Relaxed surfaces of Cs3Lu3HfO8 (P63/m)

Miller indices refer to the conventional cell with roughly a = 6.7 Å, c = 13.7 Å. A slab's termination, or an adsorbate's site, needn't be the most stable one. Unless it was free, the lattice is the bulk crystal's, which may come from another functional.

A (0001) slab (12 Cs, 4 Hf, 12 Lu and 32 O atoms), relaxed in r2SCAN:
60
Lattice="6.6892 0 0 0 11.5861 0 0 0 30.6269" pbc="T T F"
Cs 0.037 0.016 8.543
Cs 1.633 7.083 8.53
Cs 3.618 3.658 8.568
O 1.817 4.899 10.582
O 0.075 7.738 10.64
O 0.006 1.811 10.736
O 3.383 1.982 10.682
O 4.94 4.842 10.67
O 3.32 7.635 10.65
O 1.572 10.712 10.723
O 5.177 10.731 10.698
Lu 5.032 8.703 11.615
Lu 3.383 0.011 11.668
Lu 1.676 2.901 11.73
Lu 0.022 5.794 11.676
Lu 5.051 2.906 11.814
Hf 3.373 5.813 11.752
Lu 1.695 8.738 11.771
Hf 0.022 0.018 11.911
O 4.953 6.754 12.748
O 0.043 3.903 12.844
O 3.378 3.993 12.815
O 1.765 6.674 12.812
O 3.4 9.673 12.802
O 5.093 0.903 12.907
O 1.613 0.977 12.864
O 0.041 9.738 12.851
Cs 2.525 7.907 15.242
Cs 2.158 4.117 15.303
Cs 5.738 5.786 15.267
Cs 5.502 9.91 15.324
Cs 5.869 2.114 15.385
Cs 2.394 11.579 15.36
O 1.749 6.696 17.72
O 5.11 0.881 17.815
O 0.055 3.88 17.824
O 3.386 3.945 17.776
O 4.958 6.77 17.763
O 3.387 9.696 17.782
O 0.034 9.786 17.812
O 1.608 0.961 17.879
Hf 3.367 5.811 18.716
Lu 1.706 8.699 18.813
Hf 0.028 0.02 18.875
Lu 5.04 2.945 18.856
Lu 5.021 8.694 18.897
Lu 3.367 0.001 18.951
Lu 1.688 2.909 19.011
Lu 0.038 5.804 18.959
O 1.833 4.938 19.929
O 4.917 4.919 19.904
O 3.35 7.604 19.891
O 0.038 7.775 19.945
O 6.665 1.842 19.976
O 3.42 1.945 19.987
O 1.596 10.635 19.957
O 5.161 10.692 20.045
Cs 4.977 1.29 22.096
Cs 3.381 5.809 22.084
Cs 0.274 9.451 22.058

A (0001) slab (6 Cs, 2 Hf, 6 Lu and 16 O atoms), relaxed in r2SCAN with the first 11 atoms held:
30
Lattice="6.6892 0 0 -3.3446 5.793 0 0 0 28.1704" pbc="T T F"
Hf 0 0 11.752
Lu 3.345 0 11.752
Lu -1.672 2.897 11.752
Lu 1.672 2.897 11.752
O 1.571 0.94 12.824
O 5.09 0.89 12.824
O 3.373 3.963 12.824
O 0 3.862 12.857
Cs -0.899 1.991 15.313
Cs 2.07 4.019 15.313
Cs -1.171 5.576 15.313
Cs 4.496 0.181 8.31
Cs 1.253 1.809 8.31
Cs 4.285 3.803 8.31
O 3.345 1.931 10.535
O -0.037 1.829 10.621
O 1.779 4.846 10.621
O -1.742 4.911 10.621
O 5.062 0.873 17.597
O 1.57 0.973 17.597
O 0 3.862 17.562
O 3.402 3.947 17.597
Hf 0 0 18.79
Lu -1.676 2.913 18.801
Lu 1.66 2.885 18.801
Lu 0.016 5.788 18.801
O -0.01 1.84 19.668
O 3.345 1.931 19.655
O -1.746 4.882 19.668
O 1.756 4.865 19.668
